Relaxed structures from a DFT study of one impact of a neutral 25 eV Ar atom on Si(100)-(2×1), with one Cl on each dimer atom; incident along the normal, on a line that passes 0.51 Å from Cl 1.9 Å above the top and 0.27 Å from Si at the top

They can include metastable forms, forms that only their symmetry keeps from distorting, and reference structures, such as a clean host or a free molecule. Many lattices were held, and may come from another functional. Learned potentials proposed many of the starting structures, and made any amorphous part.

A slab after an impact (16 Cl, 32 H and 144 Si atoms), relaxed in r2SCAN with the first 64 atoms held:
192
Lattice="10.8715 10.8715 0 -10.8715 10.8715 0 0 0 27.6" pbc="T T F"
H 0.805 0.805 2.004
H 1.913 1.913 2.004
H -1.914 3.522 2
H 3.523 3.523 2.004
H -0.804 4.632 2
H 4.63 4.63 2.004
H -4.63 6.241 2.004
H 0.804 6.24 2
H 6.241 6.241 2.004
H -3.523 7.348 2.004
H 1.914 7.35 2
H 7.348 7.348 2.004
H -7.35 8.958 2
H -1.913 8.959 2.004
H 3.522 8.958 2
H 8.959 8.959 2.004
H -6.24 10.068 2
H -0.805 10.066 2.004
H 4.632 10.068 2
H 10.066 10.066 2.004
H -4.632 11.675 2
H 0.805 11.677 2.004
H 6.24 11.675 2
H -3.522 12.786 2
H 1.913 12.784 2.004
H 7.35 12.786 2
H -1.914 14.393 2
H 3.523 14.395 2.004
H -0.804 15.503 2
H 4.63 15.502 2.004
H 0.804 17.111 2
H 1.914 18.221 2
Si 0 0 2.927
Si -2.718 2.718 2.927
Si 2.718 2.718 2.927
Si -5.436 5.436 2.927
Si 0 5.436 2.927
Si 5.436 5.436 2.927
Si -8.154 8.154 2.927
Si -2.718 8.154 2.927
Si 2.718 8.154 2.927
Si 8.154 8.154 2.927
Si -5.436 10.872 2.927
Si 0 10.872 2.927
Si 5.436 10.872 2.927
Si -2.718 13.589 2.927
Si 2.718 13.589 2.927
Si 0 16.307 2.927
Si -1.359 1.359 4.286
Si -4.077 4.077 4.286
Si 1.359 4.077 4.286
Si -6.795 6.795 4.286
Si -1.359 6.795 4.286
Si 4.077 6.795 4.286
Si -9.513 9.513 4.286
Si -4.077 9.513 4.286
Si 1.359 9.513 4.286
Si 6.795 9.513 4.286
Si -6.795 12.231 4.286
Si -1.359 12.231 4.286
Si 4.077 12.231 4.286
Si -4.077 14.948 4.286
Si 1.359 14.948 4.286
Si -1.359 17.666 4.286
Si -2.718 5.435 5.622
Si 0.001 8.153 5.623
Si -8.152 10.87 5.623
Si 2.718 10.872 5.622
Si -5.437 13.59 5.624
Si 5.436 13.589 5.623
Si -2.716 16.307 5.623
Si 0.001 19.025 5.623
Si 0.001 2.717 5.651
Si 2.719 5.435 5.651
Si -5.435 8.153 5.651
Si 5.438 8.152 5.65
Si -2.717 10.871 5.651
Si 8.154 10.871 5.65
Si 0.001 13.588 5.651
Si 2.719 16.307 5.651
Si -1.374 4.092 6.989
Si -4.06 6.779 6.99
Si 1.345 6.809 6.99
Si -6.808 9.527 6.991
Si -1.343 9.497 6.991
Si 4.063 9.528 6.988
Si -9.496 12.215 6.991
Si -4.091 12.246 6.99
Si 1.375 12.214 6.991
Si 6.78 12.246 6.989
Si -6.779 14.934 6.992
Si 4.093 14.932 6.991
Si -1.373 14.962 6.99
Si -4.06 17.65 6.992
Si 1.344 17.68 6.991
Si -1.343 20.369 6.991
Si -2.743 2.743 8.344
Si -5.405 5.406 8.344
Si -0.025 5.462 8.344
Si -2.688 8.124 8.345
Si -8.179 8.179 8.345
Si 2.693 8.18 8.343
Si -10.842 10.842 8.345
Si 0.03 10.842 8.346
Si -5.46 10.898 8.345
Si 5.411 10.897 8.344
Si -8.124 13.561 8.346
Si -2.744 13.616 8.344
Si 2.747 13.56 8.345
Si -5.406 16.279 8.346
Si -0.025 16.332 8.345
Si -2.688 18.996 8.347
Si -1.356 1.357 9.612
Si 1.361 4.076 9.613
Si -6.79 6.793 9.612
Si 4.08 6.795 9.611
Si -4.072 9.512 9.612
Si 6.797 9.511 9.614
Si -1.357 12.23 9.612
Si 1.361 14.946 9.615
Si -4.072 4.075 9.784
Si -1.354 6.793 9.785
Si -9.507 9.512 9.784
Si 1.365 9.511 9.785
Si -6.791 12.229 9.785
Si 4.082 12.23 9.785
Si -4.073 14.948 9.784
Si -1.354 17.665 9.784
Si 0.001 2.718 10.934
Si 2.719 5.436 10.932
Si -5.434 8.154 10.931
Si 5.436 8.154 10.932
Si -2.715 10.873 10.933
Si 8.155 10.871 10.934
Si -0.001 13.588 10.936
Si 2.72 16.308 10.932
Si -2.716 5.436 11.177
Si 0.003 8.155 11.177
Si -8.15 10.871 11.177
Si 2.72 10.874 11.177
Si -5.432 13.589 11.174
Si 5.439 13.59 11.177
Si -2.715 16.308 11.175
Si 0.003 19.026 11.176
Si 1.295 1.426 12.415
Si -1.292 4.01 12.416
Si 4.01 4.142 12.411
Si 1.427 6.726 12.415
Si -4.143 6.862 12.414
Si 6.728 6.861 12.413
Si -6.725 9.443 12.415
Si 4.143 9.443 12.417
Si -1.426 9.58 12.414
Si 9.448 9.58 12.416
Si -4.009 12.162 12.416
Si 6.862 12.162 12.416
Si 1.296 12.3 12.418
Si -1.294 14.882 12.417
Si 4.011 15.016 12.416
Si 1.425 17.598 12.414
Si -0.501 0.504 13.621
Si -2.212 2.212 13.62
Si 2.216 3.223 13.618
Si 0.505 4.931 13.621
Si -5.938 5.941 13.622
Si 4.938 5.933 13.616
Si -7.65 7.648 13.62
Si 3.227 7.644 13.622
Si -3.221 8.659 13.62
Si 7.651 8.657 13.618
Si -4.929 10.367 13.624
Si 5.941 10.365 13.621
Si -0.503 11.377 13.619
Si -2.215 13.084 13.621
Si 2.217 14.096 13.624
Si 0.504 15.802 13.62
Cl -0.017 0.02 15.564
Cl -2.697 2.698 15.563
Cl 2.707 2.734 15.558
Cl 0.019 5.414 15.563
Cl -5.451 5.462 15.566
Cl -8.134 8.137 15.562
Cl 2.744 8.131 15.564
Cl -2.725 8.176 15.562
Cl 8.139 8.172 15.56
Cl -5.418 10.85 15.567
Cl -0.006 10.89 15.559
Cl 5.454 10.854 15.563
Cl -2.704 13.563 15.562
Cl 2.703 13.613 15.568
Cl -5.429 16.31 15.556
Cl 0.024 16.294 15.562
